Relaxed structures from a DFT study of N on Ge's site at the extrinsic stacking fault on (111) in Ge (Fd-3m)

They can include metastable forms, forms that only their symmetry keeps from distorting, and reference structures, such as a clean host or a free molecule. Many lattices were held, and may come from another functional. Learned potentials proposed many of the starting structures, and made any amorphous part.

A periodic cell with the fault and a point defect at one site (167 Ge and 1 N atoms, charge +1), relaxed in r2SCAN:
168
Lattice="12.0491 -6.9566 0 0 13.9131 0 0 0 22.9983" pbc="T T T"
Ge 0.003 0 2.444
Ge 4.017 -0.01 2.422
Ge 8.032 0 2.445
Ge 2.001 3.481 2.423
Ge 6.032 3.481 2.422
Ge 4.017 6.953 2.446
Ge 6.026 -3.471 2.453
Ge 10.049 -3.484 2.454
Ge 10.035 3.472 2.453
Ge 0.008 6.952 2.453
Ge 8.026 6.952 2.454
Ge 2.009 10.442 2.454
Ge 4.018 2.318 3.188
Ge 8.034 -4.639 3.267
Ge 10.042 -1.16 3.259
Ge 2.013 -1.145 3.278
Ge 6.023 -1.145 3.278
Ge 0.017 2.313 3.278
Ge 8.019 2.313 3.278
Ge 2.021 5.786 3.278
Ge 6.014 5.785 3.279
Ge 10.043 5.796 3.258
Ge 0.002 9.274 3.267
Ge 4.018 9.274 3.259
Ge 4.018 2.318 5.628
Ge 8.034 -4.638 5.729
Ge 10.034 -1.155 5.716
Ge 10.051 5.801 5.715
Ge 0.001 9.274 5.728
Ge 4.018 9.265 5.716
Ge 2.024 -1.139 5.753
Ge 6.012 -1.139 5.752
Ge 0.027 2.32 5.753
Ge 8.009 2.32 5.753
Ge 2.021 5.774 5.753
Ge 6.015 5.774 5.753
Ge 10.057 -5.794 6.54
Ge 8.026 -2.309 6.541
Ge 12.04 -2.312 6.547
Ge 10.03 1.162 6.541
Ge 8.047 4.644 6.547
Ge 2.014 8.103 6.541
Ge 6.023 8.102 6.541
Ge 0.012 11.604 6.54
Ge 4.019 11.58 6.547
Ge 2.079 1.199 6.592
Ge 5.958 1.198 6.592
Ge 4.018 4.558 6.593
Ge 10.106 -5.786 9.014
Ge 7.994 -2.271 9.014
Ge 12.028 -2.305 9.022
Ge 9.979 1.171 9.015
Ge 8.058 4.651 9.021
Ge 2.031 8.057 9.014
Ge 6.005 8.055 9.015
Ge 0.043 11.644 9.014
Ge 4.019 11.567 9.022
Ge 2.278 1.314 9.123
Ge 5.759 1.314 9.122
Ge 4.018 4.329 9.123
Ge 8.034 -4.639 9.841
N 4.015 2.317 9.842
Ge 0 9.275 9.84
Ge 2.083 -1.098 9.86
Ge 5.952 -1.097 9.859
Ge 10.02 -1.148 9.853
Ge 0.092 2.351 9.86
Ge 7.941 2.351 9.86
Ge 2.027 5.702 9.86
Ge 6.008 5.7 9.86
Ge 10.063 5.809 9.853
Ge 4.017 9.25 9.853
Ge 4.018 2.319 11.975
Ge 8.035 -4.637 12.293
Ge 12.04 -4.633 12.3
Ge 6.028 -1.17 12.299
Ge 10.035 -1.154 12.3
Ge 8.046 2.323 12.299
Ge 2.001 5.804 12.299
Ge 6.035 5.805 12.299
Ge 10.05 5.802 12.3
Ge 0.002 9.276 12.293
Ge 4.018 9.267 12.3
Ge 2.008 12.743 12.299
Ge 4.017 0.03 13.02
Ge 2.035 3.463 13.02
Ge 6.001 3.464 13.019
Ge 10.034 -3.471 13.12
Ge 0.006 0.003 13.117
Ge 8.028 0.003 13.117
Ge 12.04 0.003 13.119
Ge 10.05 3.485 13.12
Ge 4.017 6.95 13.118
Ge 8.044 6.961 13.12
Ge 2.011 10.424 13.12
Ge 6.023 10.425 13.12
Ge 4.015 0.039 15.54
Ge 2.041 3.458 15.54
Ge 5.989 3.458 15.54
Ge 6.024 -3.478 15.598
Ge 10.041 -3.479 15.598
Ge 8.033 -0.001 15.593
Ge 10.04 3.478 15.598
Ge 0 6.956 15.598
Ge 4.016 6.958 15.594
Ge 8.031 6.956 15.598
Ge 12.047 6.955 15.593
Ge 2.008 10.435 15.598
Ge 8.033 -4.638 16.423
Ge 10.041 -1.159 16.419
Ge 2.02 -1.149 16.392
Ge 6.013 -1.149 16.392
Ge 0.014 2.324 16.392
Ge 4.016 2.319 16.427
Ge 8.018 2.324 16.391
Ge 2.011 5.782 16.392
Ge 6.022 5.782 16.392
Ge 10.041 5.797 16.419
Ge 0 9.275 16.423
Ge 4.016 9.275 16.419
Ge 2.016 -1.157 18.861
Ge 6.015 -1.158 18.861
Ge 10.036 -1.159 18.877
Ge 0.006 2.323 18.861
Ge 4.015 2.318 18.887
Ge 8.025 2.323 18.861
Ge 2.005 5.787 18.862
Ge 6.025 5.787 18.862
Ge 10.043 5.798 18.877
Ge -0.001 9.274 18.882
Ge 4.015 9.27 18.877
Ge 8.031 9.274 18.882
Ge 10.045 -5.795 19.692
Ge 8.027 -2.317 19.692
Ge 12.046 -2.319 19.691
Ge 2.005 1.157 19.691
Ge 6.026 1.157 19.691
Ge 10.035 1.162 19.692
Ge 4.015 4.64 19.691
Ge 8.035 4.638 19.69
Ge 2.008 8.109 19.692
Ge 6.024 8.109 19.692
Ge 0.005 11.596 19.691
Ge 4.016 11.59 19.69
Ge 10.041 -5.798 22.159
Ge 8.031 -2.32 22.159
Ge 12.045 -2.319 22.152
Ge 2.006 1.157 22.152
Ge 6.026 1.157 22.153
Ge 10.039 1.158 22.159
Ge 4.016 4.638 22.153
Ge 8.036 4.638 22.152
Ge 2.008 8.113 22.159
Ge 6.024 8.113 22.159
Ge 0.001 11.593 22.159
Ge 4.016 11.589 22.152
Ge 6.025 -3.477 22.983
Ge 10.043 -3.481 22.984
Ge 0.001 -0.001 22.979
Ge 4.017 -0.007 22.962
Ge 8.032 -0.001 22.98
Ge 2.004 3.479 22.963
Ge 6.029 3.48 22.962
Ge 10.039 3.475 22.983
Ge 0.002 6.954 22.983
Ge 4.016 6.954 22.981
Ge 8.03 6.954 22.983
Ge 2.008 10.436 22.983

A periodic cell with the fault and a point defect at one site (167 Ge and 1 N atoms, charge +1), relaxed in r2SCAN:
168
Lattice="12.0491 -6.9566 0 0 13.9131 0 0 0 22.9983" pbc="T T T"
Ge 10.057 -3.488 0.007
Ge 6.009 3.468 0.008
Ge 2.009 10.452 0.007
Ge 8.039 -0.003 2.432
Ge 10.036 3.473 2.432
Ge -0.001 6.962 2.431
Ge 4.018 6.963 2.432
Ge 8.027 6.954 2.432
Ge 6.03 10.43 2.431
Ge 10.064 -3.493 2.481
Ge 0.002 0 2.455
Ge 4.015 0.001 2.455
Ge 2.009 3.475 2.455
Ge 6.002 3.464 2.481
Ge 2.008 10.461 2.481
Ge 6.032 -1.164 3.243
Ge 2.009 5.804 3.242
Ge 10.035 5.793 3.243
Ge 10.048 -1.16 3.258
Ge 2.009 -1.118 3.321
Ge 0.037 2.297 3.321
Ge 3.98 2.297 3.322
Ge 8.03 2.313 3.258
Ge 12.047 2.323 3.258
Ge 6.019 5.797 3.258
Ge 4.02 9.28 3.258
Ge 8.036 9.27 3.258
Ge 6.03 -1.164 5.696
Ge 10.039 -1.156 5.714
Ge 8.038 2.317 5.714
Ge 12.047 2.315 5.714
Ge 2.008 5.803 5.696
Ge 6.026 5.802 5.714
Ge 10.035 5.793 5.696
Ge 4.019 9.271 5.714
Ge 8.029 9.275 5.715
Ge 2.008 -1.136 5.819
Ge 0.021 2.306 5.819
Ge 3.997 2.307 5.821
Ge 4.034 -2.322 6.532
Ge 8.036 -2.32 6.531
Ge 6.036 1.145 6.533
Ge 10.042 1.159 6.536
Ge 8.031 4.636 6.53
Ge 12.033 4.635 6.533
Ge 0.007 4.653 6.532
Ge 4.011 4.654 6.533
Ge 2.009 8.118 6.531
Ge 6.026 8.116 6.537
Ge 10.032 8.102 6.533
Ge 2.01 1.159 6.867
Ge 10.136 -5.835 8.999
Ge 8.055 -2.332 9.009
Ge 4.003 -2.219 8.998
Ge 5.931 1.122 8.999
N 2.008 1.158 9.043
Ge 10.041 1.159 9.01
Ge 0.081 4.575 8.998
Ge 3.937 4.574 8.999
Ge 8.012 4.625 9.007
Ge 2.009 8.14 9.009
Ge 6.025 8.115 9.011
Ge 0.015 11.694 8.999
Ge 2.008 -0.853 9.74
Ge 0.267 2.164 9.74
Ge 3.749 2.164 9.739
Ge 8.094 -4.655 9.838
Ge 6.047 -1.173 9.847
Ge 10.086 -1.206 9.838
Ge 7.97 2.302 9.838
Ge 2.008 5.822 9.847
Ge 5.979 5.75 9.838
Ge 10.018 5.783 9.847
Ge 0.016 9.336 9.837
Ge 3.999 9.336 9.838
Ge 2.01 -1.076 12.24
Ge 0.073 2.278 12.239
Ge 3.947 2.278 12.238
Ge 6.027 -1.16 12.296
Ge 10.056 -1.164 12.286
Ge 8.024 2.309 12.285
Ge 12.048 2.332 12.286
Ge 2.01 5.799 12.296
Ge 6.012 5.793 12.285
Ge 10.04 5.796 12.296
Ge 4.021 9.289 12.286
Ge 8.044 9.266 12.286
Ge 10.079 -3.501 13.05
Ge 5.989 3.457 13.05
Ge 2.009 10.478 13.05
Ge 6.035 -3.477 13.112
Ge 4.021 -0.002 13.135
Ge 8.038 -0.011 13.113
Ge 2.01 3.482 13.135
Ge 10.031 3.479 13.113
Ge 8.029 6.947 13.113
Ge 0.007 6.964 13.112
Ge 4.01 6.965 13.113
Ge 12.046 6.954 13.134
Ge 6.033 -3.481 15.594
Ge 10.066 -3.494 15.556
Ge 4.018 -0.001 15.614
Ge 8.039 -0.007 15.594
Ge 2.009 3.479 15.614
Ge 6 3.463 15.556
Ge 10.033 3.476 15.594
Ge 8.028 6.95 15.594
Ge 0.003 6.963 15.594
Ge 4.014 6.964 15.594
Ge 2.008 10.463 15.556
Ge -0.001 13.911 15.613
Ge 8.048 -4.638 16.401
Ge 2.01 -1.156 16.428
Ge 6.033 -1.164 16.424
Ge 10.05 -1.172 16.4
Ge 0.005 2.317 16.427
Ge 4.014 2.317 16.428
Ge 8.019 2.318 16.401
Ge 2.01 5.805 16.424
Ge 6.018 5.784 16.401
Ge 10.036 5.793 16.424
Ge 0.008 9.288 16.401
Ge 4.01 9.288 16.401
Ge 8.042 -4.638 18.867
Ge 6.03 -1.163 18.888
Ge 10.045 -1.168 18.867
Ge 0 2.318 18.887
Ge 4.017 2.318 18.888
Ge 8.024 2.319 18.867
Ge 2.008 5.802 18.888
Ge 6.021 5.788 18.867
Ge 10.036 5.793 18.888
Ge 0.005 9.282 18.867
Ge 4.011 9.282 18.867
Ge 2.008 12.752 18.887
Ge 10.042 -5.799 19.703
Ge 4.018 -2.318 19.703
Ge 8.043 -2.325 19.702
Ge 2.009 1.159 19.7
Ge 6.025 1.157 19.703
Ge 10.041 1.159 19.672
Ge 0.002 4.637 19.703
Ge 4.016 4.637 19.703
Ge 8.024 4.632 19.703
Ge 2.009 8.126 19.702
Ge 6.025 8.116 19.672
Ge 0 11.595 19.703
Ge 10.041 1.158 22.138
Ge 6.025 8.115 22.138
Ge 4.017 -2.317 22.166
Ge 8.045 -2.327 22.169
Ge 2.008 1.158 22.161
Ge 6.023 1.157 22.167
Ge 0.002 4.636 22.166
Ge 4.014 4.637 22.167
Ge 8.02 4.629 22.17
Ge 2.008 8.129 22.169
Ge 10.042 8.113 22.166
Ge -0.001 11.595 22.166
Ge 0.004 0.001 22.986
Ge 4.013 0.001 22.987
Ge 8.039 -0.002 22.971
Ge 12.048 0.004 22.97
Ge 2.009 3.473 22.987
Ge 10.038 3.473 22.971
Ge 4.019 6.961 22.971
Ge 8.028 6.955 22.971
Ge 6.029 10.43 22.97

A periodic cell with the fault and a point defect at one site (167 Ge and 1 N atoms, charge +1), relaxed in r2SCAN:
168
Lattice="12.0491 -6.9566 0 0 13.9131 0 0 0 22.9983" pbc="T T T"
Ge 10.068 -3.493 0.019
Ge 6 3.463 0.019
Ge 2.01 10.464 0.018
Ge 6.032 -3.48 2.439
Ge 4.02 -0.001 2.424
Ge 8.038 -0.007 2.44
Ge 2.009 3.481 2.424
Ge 10.034 3.477 2.44
Ge 0.003 6.964 2.439
Ge 4.013 6.965 2.439
Ge 8.028 6.951 2.44
Ge 12.046 6.955 2.423
Ge 10.077 -3.5 2.503
Ge 5.99 3.458 2.503
Ge 2.008 10.477 2.503
Ge 6.028 -1.161 3.251
Ge 10.053 -1.164 3.265
Ge 2.009 -1.077 3.315
Ge 0.072 2.278 3.315
Ge 3.947 2.278 3.317
Ge 8.025 2.311 3.266
Ge 12.048 2.33 3.265
Ge 2.008 5.8 3.251
Ge 6.013 5.794 3.265
Ge 10.038 5.796 3.251
Ge 4.019 9.288 3.265
Ge 8.042 9.268 3.265
Ge 8.092 -4.654 5.717
Ge 6.044 -1.173 5.706
Ge 10.083 -1.207 5.717
Ge 7.969 2.303 5.717
Ge 5.978 5.75 5.717
Ge 2.007 5.821 5.706
Ge 10.017 5.784 5.706
Ge 0.015 9.335 5.717
Ge 3.996 9.335 5.717
Ge 2.007 -0.852 5.82
Ge 0.267 2.163 5.82
Ge 3.746 2.162 5.821
Ge 8.051 -2.331 6.547
N 2.005 1.157 6.521
Ge 10.039 1.159 6.543
Ge 8.012 4.626 6.548
Ge 2.006 8.138 6.547
Ge 6.023 8.115 6.543
Ge 10.133 -5.835 6.557
Ge 4.002 -2.22 6.557
Ge 5.93 1.122 6.558
Ge 0.079 4.575 6.557
Ge 3.936 4.574 6.557
Ge 0.013 11.693 6.557
Ge 2.007 1.158 8.695
Ge 4.032 -2.324 9.023
Ge 8.033 -2.32 9.024
Ge 6.035 1.146 9.023
Ge 10.04 1.159 9.017
Ge 8.03 4.636 9.024
Ge 12.031 4.634 9.023
Ge 0.003 4.653 9.023
Ge 4.009 4.652 9.023
Ge 2.007 8.117 9.024
Ge 6.023 8.115 9.017
Ge 10.027 8.103 9.023
Ge 2.006 -1.139 9.739
Ge 0.017 2.307 9.738
Ge 3.995 2.306 9.739
Ge 10.036 -1.155 9.84
Ge 8.036 2.318 9.841
Ge 12.044 2.314 9.84
Ge 6.024 5.8 9.84
Ge 4.017 9.269 9.84
Ge 8.024 9.274 9.84
Ge 6.027 -1.163 9.857
Ge 2.006 5.801 9.856
Ge 10.034 5.793 9.856
Ge 2.009 -1.116 12.233
Ge 0.038 2.297 12.233
Ge 3.98 2.297 12.234
Ge 6.031 -1.162 12.304
Ge 10.047 -1.159 12.292
Ge 8.032 2.313 12.293
Ge 12.047 2.324 12.292
Ge 2.009 5.802 12.303
Ge 6.019 5.797 12.292
Ge 10.037 5.794 12.303
Ge 4.021 9.279 12.292
Ge 8.036 9.27 12.292
Ge 6.029 -3.48 13.119
Ge 10.064 -3.492 13.072
Ge 0.001 0 13.104
Ge 4.016 0 13.104
Ge 8.036 -0.004 13.12
Ge 2.008 3.476 13.104
Ge 6.002 3.464 13.072
Ge 10.037 3.477 13.12
Ge 0.002 6.961 13.119
Ge 4.015 6.96 13.12
Ge 8.029 6.952 13.119
Ge 2.009 10.461 13.072
Ge 6.029 -3.48 15.599
Ge 10.057 -3.486 15.568
Ge 0.004 0.001 15.593
Ge 4.016 0.001 15.593
Ge 8.037 -0.002 15.6
Ge 2.01 3.475 15.593
Ge 6.013 3.47 15.568
Ge 10.04 3.477 15.599
Ge 0.003 6.959 15.599
Ge 4.018 6.959 15.599
Ge 8.032 6.954 15.599
Ge 2.01 10.45 15.568
Ge 8.044 -4.636 16.409
Ge 2.011 -1.157 16.416
Ge 6.029 -1.16 16.421
Ge 10.047 -1.168 16.409
Ge 0.004 2.318 16.416
Ge 4.017 2.318 16.416
Ge 8.027 2.321 16.409
Ge 2.011 5.799 16.421
Ge 6.025 5.789 16.409
Ge 10.042 5.796 16.421
Ge 0.009 9.282 16.409
Ge 4.013 9.282 16.409
Ge 8.04 -4.636 18.871
Ge 2.011 -1.16 18.878
Ge 6.031 -1.162 18.888
Ge 10.044 -1.164 18.872
Ge 0.002 2.319 18.878
Ge 4.02 2.319 18.879
Ge 8.031 2.32 18.872
Ge 2.01 5.801 18.888
Ge 6.026 5.792 18.872
Ge 10.039 5.795 18.887
Ge 0.007 9.278 18.871
Ge 4.015 9.278 18.872
Ge 10.042 -5.796 19.698
Ge 4.019 -2.32 19.699
Ge 8.045 -2.324 19.709
Ge 2.011 1.16 19.691
Ge 6.029 1.16 19.699
Ge 10.044 1.16 19.682
Ge 0.001 4.638 19.699
Ge 4.02 4.638 19.699
Ge 8.026 4.632 19.709
Ge 2.011 8.127 19.709
Ge 6.028 8.116 19.682
Ge 0.003 11.593 19.698
Ge 10.043 1.159 22.147
Ge 6.026 8.116 22.146
Ge 4.021 -2.32 22.161
Ge 8.052 -2.329 22.179
Ge 2.01 1.159 22.151
Ge 6.029 1.157 22.162
Ge 0.001 4.64 22.161
Ge 4.018 4.64 22.161
Ge 8.016 4.627 22.18
Ge 2.01 8.137 22.179
Ge 10.039 8.115 22.161
Ge -0.001 11.593 22.161
Ge 6.033 -3.482 22.977
Ge 0 0 22.964
Ge 4.019 0 22.965
Ge 8.042 -0.003 22.978
Ge 2.01 3.48 22.965
Ge 10.037 3.475 22.978
Ge 0.002 6.964 22.977
Ge 4.019 6.964 22.977
Ge 8.028 6.953 22.978

A periodic cell with the fault and a point defect at one site (167 Ge and 1 N atoms, charge +1), relaxed in r2SCAN:
168
Lattice="12.0491 -6.9566 0 0 13.9131 0 0 0 22.9983" pbc="T T T"
Ge 4.017 0.044 0.036
Ge 2.047 3.456 0.036
Ge 5.986 3.456 0.037
Ge 10.034 -3.475 2.436
Ge 0.005 0.002 2.432
Ge 8.028 0.002 2.432
Ge 12.042 0.005 2.435
Ge 10.051 3.481 2.436
Ge 4.016 6.95 2.433
Ge 8.041 6.963 2.436
Ge 2.008 10.426 2.436
Ge 6.026 10.426 2.435
Ge 4.017 0.031 2.532
Ge 2.036 3.462 2.532
Ge 6 3.464 2.533
Ge 12.041 -4.634 3.25
Ge 6.026 -1.169 3.25
Ge 10.035 -1.155 3.247
Ge 8.043 2.322 3.25
Ge 2.001 5.803 3.25
Ge 10.048 5.801 3.247
Ge 4.018 9.268 3.247
Ge 2.008 12.744 3.25
Ge 8.034 -4.637 3.263
Ge 6.033 5.804 3.25
Ge 0.002 9.275 3.263
Ge 4.018 2.319 3.581
Ge 2.081 -1.097 5.694
Ge 5.952 -1.096 5.694
Ge 10.02 -1.148 5.7
N 4.013 2.316 5.718
Ge 12.048 2.319 5.718
Ge 0.091 2.35 5.694
Ge 7.94 2.351 5.694
Ge 2.027 5.702 5.694
Ge 6.006 5.7 5.694
Ge 10.062 5.809 5.7
Ge 4.016 9.251 5.7
Ge 8.032 9.274 5.718
Ge 2.275 1.313 6.435
Ge 5.757 1.314 6.433
Ge 4.017 4.328 6.433
Ge 10.105 -5.786 6.541
Ge 7.993 -2.27 6.541
Ge 12.027 -2.305 6.533
Ge 9.976 1.17 6.54
Ge 8.056 4.651 6.533
Ge 2.03 8.057 6.541
Ge 6.002 8.054 6.541
Ge 0.042 11.644 6.541
Ge 4.018 11.568 6.533
Ge 10.055 -5.794 9.015
Ge 8.024 -2.309 9.015
Ge 12.038 -2.312 9.009
Ge 2.076 1.198 8.963
Ge 5.956 1.198 8.962
Ge 10.027 1.162 9.014
Ge 4.016 4.559 8.962
Ge 8.045 4.644 9.009
Ge 2.013 8.103 9.015
Ge 6.02 8.103 9.014
Ge 0.009 11.605 9.015
Ge 4.017 11.581 9.01
Ge 8.032 -4.638 9.825
Ge 10.032 -1.155 9.839
Ge 2.021 -1.139 9.803
Ge 6.011 -1.138 9.802
Ge 0.024 2.319 9.802
Ge 8.007 2.319 9.801
Ge 2.02 5.775 9.802
Ge 6.012 5.774 9.801
Ge 10.049 5.802 9.84
Ge -0.001 9.275 9.825
Ge 4.016 9.265 9.84
Ge 4.015 2.318 9.924
Ge 8.034 -4.637 12.283
Ge 10.043 -1.159 12.292
Ge 2.011 -1.141 12.272
Ge 6.024 -1.141 12.272
Ge 0.018 2.312 12.272
Ge 8.017 2.312 12.271
Ge 2.024 5.787 12.272
Ge 6.011 5.787 12.271
Ge 10.041 5.797 12.293
Ge 0.001 9.276 12.282
Ge 4.018 9.277 12.293
Ge 4.017 2.319 12.36
Ge 6.026 -3.467 13.097
Ge 10.051 -3.485 13.097
Ge 0 0 13.115
Ge 4.017 -0.008 13.13
Ge 8.033 0 13.114
Ge 2.002 3.482 13.13
Ge 6.032 3.482 13.129
Ge 10.032 3.471 13.097
Ge 0.011 6.952 13.097
Ge 4.017 6.956 13.115
Ge 8.022 6.952 13.097
Ge 2.008 10.446 13.097
Ge 6.026 -3.471 15.586
Ge 10.047 -3.482 15.585
Ge -0.001 -0.001 15.602
Ge 4.017 -0.004 15.609
Ge 8.035 -0.001 15.602
Ge 2.005 3.481 15.609
Ge 6.029 3.481 15.608
Ge 10.037 3.474 15.586
Ge 0.007 6.954 15.586
Ge 4.017 6.959 15.602
Ge 8.027 6.955 15.586
Ge 2.008 10.442 15.586
Ge 8.034 -4.637 16.406
Ge 2.008 -1.159 16.426
Ge 6.028 -1.159 16.426
Ge 10.051 -1.164 16.416
Ge 0 2.319 16.426
Ge 4.018 2.32 16.42
Ge 8.035 2.318 16.426
Ge 2.01 5.799 16.426
Ge 6.026 5.799 16.426
Ge 10.034 5.793 16.416
Ge 0.002 9.276 16.405
Ge 4.018 9.286 16.416
Ge 8.033 -4.638 18.869
Ge 2.007 -1.158 18.888
Ge 6.026 -1.158 18.888
Ge 10.053 -1.166 18.885
Ge 0.001 2.317 18.887
Ge 4.017 2.319 18.88
Ge 8.033 2.317 18.887
Ge 2.01 5.798 18.888
Ge 6.023 5.797 18.887
Ge 10.03 5.79 18.886
Ge 0 9.275 18.869
Ge 4.017 9.289 18.886
Ge 4.017 -2.302 19.724
Ge 8.038 -2.32 19.694
Ge 2.012 1.161 19.703
Ge 6.022 1.161 19.704
Ge 10.045 1.157 19.693
Ge 0.015 4.63 19.724
Ge 4.017 4.635 19.704
Ge 8.019 4.63 19.725
Ge 12.046 4.636 19.694
Ge 2.01 8.12 19.694
Ge 6.025 8.12 19.694
Ge 10.038 8.113 19.694
Ge 4.016 -2.294 22.2
Ge 8.037 -2.319 22.154
Ge 2.011 1.16 22.168
Ge 6.023 1.16 22.168
Ge 10.044 1.156 22.154
Ge 0.022 4.624 22.2
Ge 4.017 4.635 22.168
Ge 8.011 4.625 22.2
Ge 12.045 4.637 22.154
Ge 2.01 8.119 22.154
Ge 6.024 8.119 22.154
Ge 10.039 8.112 22.154
Ge 6.028 -3.475 22.977
Ge 10.042 -3.482 22.978
Ge 0 -0.001 22.973
Ge 8.035 0 22.973
Ge 10.041 3.474 22.978
Ge 0.005 6.958 22.977
Ge 4.018 6.958 22.973
Ge 8.029 6.958 22.978
Ge 2.006 10.437 22.978

A periodic cell with the fault and a point defect at one site (167 Ge and 1 N atoms, charge +1), relaxed in r2SCAN:
168
Lattice="12.0491 -6.9566 0 0 13.9131 0 0 0 22.9983" pbc="T T T"
Ge 0.003 0.001 0.304
Ge 10.061 -3.57 2.417
Ge 6.006 -3.468 2.43
N -0.001 0 2.442
Ge 3.926 0.029 2.417
Ge 8.032 -0.001 2.432
Ge 1.99 3.386 2.417
Ge 6.044 3.488 2.429
Ge 10.11 3.54 2.418
Ge 0 6.935 2.43
Ge 4.017 6.956 2.432
Ge 8.122 6.985 2.418
Ge 1.939 10.498 2.417
Ge 1.744 -1.006 3.151
Ge 0.002 2.018 3.153
Ge 10.301 5.947 3.153
Ge 8.017 -4.628 3.256
Ge 10.059 -1.216 3.258
Ge 5.967 -1.146 3.257
Ge 4.035 2.329 3.256
Ge 8.074 2.361 3.258
Ge 1.992 5.74 3.257
Ge 6.083 5.81 3.258
Ge 0.001 9.256 3.256
Ge 3.976 9.318 3.258
Ge 8.032 -4.638 5.712
Ge 6.016 -1.152 5.708
Ge 10.038 -1.172 5.709
Ge -0.001 2.235 5.658
Ge 4.017 2.319 5.712
Ge 8.044 2.32 5.708
Ge 2.011 5.785 5.708
Ge 6.032 5.806 5.708
Ge 10.111 5.837 5.657
Ge 0 9.274 5.712
Ge 4.004 9.278 5.709
Ge 1.935 12.795 5.656
Ge 3.979 -2.297 6.471
Ge 8.024 -2.322 6.535
Ge 6.027 1.167 6.535
Ge 10.048 1.152 6.535
Ge 0.001 4.595 6.472
Ge 4.026 4.635 6.535
Ge 8.069 4.658 6.472
Ge 2.002 8.109 6.535
Ge 6.022 8.125 6.535
Ge 10.037 -5.796 6.553
Ge 2.012 1.161 6.553
Ge 0 11.589 6.553
Ge 10.042 -5.798 9.031
Ge 3.993 -2.305 8.978
Ge 8.027 -2.318 9.016
Ge 2.008 1.159 9.031
Ge 6.029 1.163 9.016
Ge 10.043 1.153 9.016
Ge 0.001 4.61 8.978
Ge 4.023 4.638 9.016
Ge 8.057 4.651 8.977
Ge 2.007 8.11 9.016
Ge 6.021 8.12 9.016
Ge 0 11.594 9.031
Ge 8.029 -4.637 9.84
Ge 6.011 -1.162 9.824
Ge 10.048 -1.171 9.824
Ge 0 2.314 9.847
Ge 4.019 2.32 9.84
Ge 8.038 2.33 9.824
Ge 2 5.786 9.825
Ge 6.037 5.795 9.824
Ge 10.043 5.798 9.847
Ge 0 9.27 9.839
Ge 4.011 9.287 9.824
Ge 2.005 12.754 9.847
Ge 8.035 -4.638 12.296
Ge 2.011 -1.16 12.303
Ge 6.019 -1.164 12.288
Ge 10.049 -1.164 12.287
Ge 0.001 2.32 12.303
Ge 4.017 2.318 12.296
Ge 8.034 2.327 12.287
Ge 2.003 5.793 12.288
Ge 6.033 5.793 12.287
Ge 10.041 5.797 12.303
Ge 0.001 9.276 12.296
Ge 4.018 9.284 12.287
Ge 6.028 -3.481 13.122
Ge 10.041 -3.48 13.122
Ge 0 0 13.117
Ge 4.016 0.001 13.122
Ge 8.033 -0.001 13.095
Ge 2.009 3.477 13.122
Ge 6.022 3.476 13.122
Ge 10.042 3.478 13.121
Ge 0 6.96 13.122
Ge 4.017 6.956 13.096
Ge 8.034 6.957 13.121
Ge 2.007 10.434 13.121
Ge 6.034 -3.484 15.61
Ge 10.044 -3.48 15.605
Ge 0.001 0 15.6
Ge 4.016 -0.001 15.605
Ge 8.034 0 15.584
Ge 2.007 3.477 15.605
Ge 6.017 3.473 15.61
Ge 10.042 3.48 15.605
Ge 0.001 6.966 15.61
Ge 4.017 6.956 15.584
Ge 8.035 6.955 15.605
Ge 2.009 10.437 15.605
Ge 8.048 -4.646 16.446
Ge 2.007 -1.158 16.428
Ge 6.029 -1.159 16.417
Ge 10.041 -1.157 16.417
Ge 0.001 2.315 16.428
Ge 4.004 2.311 16.446
Ge 8.033 2.316 16.417
Ge 2.011 5.8 16.417
Ge 6.023 5.797 16.417
Ge 10.046 5.799 16.427
Ge 0.001 9.291 16.446
Ge 4.019 9.273 16.417
Ge 8.056 -4.651 18.92
Ge 2.007 -1.159 18.892
Ge 6.028 -1.162 18.876
Ge 10.042 -1.157 18.876
Ge 0.001 2.317 18.892
Ge 3.995 2.306 18.92
Ge 8.031 2.317 18.876
Ge 2.008 5.8 18.876
Ge 6.023 5.795 18.876
Ge 10.044 5.798 18.891
Ge 0.001 9.301 18.92
Ge 4.02 9.274 18.876
Ge 4.019 -2.32 19.694
Ge 8.037 -2.318 19.698
Ge 6.025 1.156 19.698
Ge 10.04 1.162 19.698
Ge 0.001 4.64 19.694
Ge 4.014 4.639 19.697
Ge 8.032 4.637 19.695
Ge 2.011 8.119 19.698
Ge 6.027 8.113 19.698
Ge 10.08 -5.819 19.757
Ge 1.971 1.138 19.757
Ge 0.001 11.638 19.756
Ge 4.014 -2.317 22.153
Ge 8.027 -2.315 22.154
Ge 6.035 1.163 22.154
Ge 10.043 1.15 22.154
Ge 0.001 4.633 22.153
Ge 4.026 4.643 22.153
Ge 8.038 4.639 22.153
Ge 2.009 8.107 22.154
Ge 6.019 8.121 22.154
Ge 10.069 -5.813 22.254
Ge 1.986 1.145 22.254
Ge 0.001 11.625 22.253
Ge 6.021 -3.475 22.972
Ge 10.035 -3.472 22.97
Ge 4.029 0.003 22.971
Ge 8.035 0 22.977
Ge 2.018 3.486 22.97
Ge 6.032 3.482 22.971
Ge 10.041 3.468 22.971
Ge 0.002 6.95 22.972
Ge 4.019 6.958 22.977
Ge 8.025 6.959 22.971
Ge 2.012 10.425 22.97
